Relaxed crystal structures

Pd5Si (C2/m), relaxed in PBEsol:
{"group": "C2/m", "cell": {"a": 5.44, "b": 7.638, "c": 8.313, "beta": 99.08}, "sites": [["Pd", "4g", 0, 0.1827, 0], ["Pd", "4i", 0.2543, 0, 0.5032], ["Pd", "4i", 0.3517, 0, 0.8524], ["Pd", "8j", 0.0416, 0.2428, 0.6765], ["Si", "4i", 0.2244, 0, 0.2091]]}
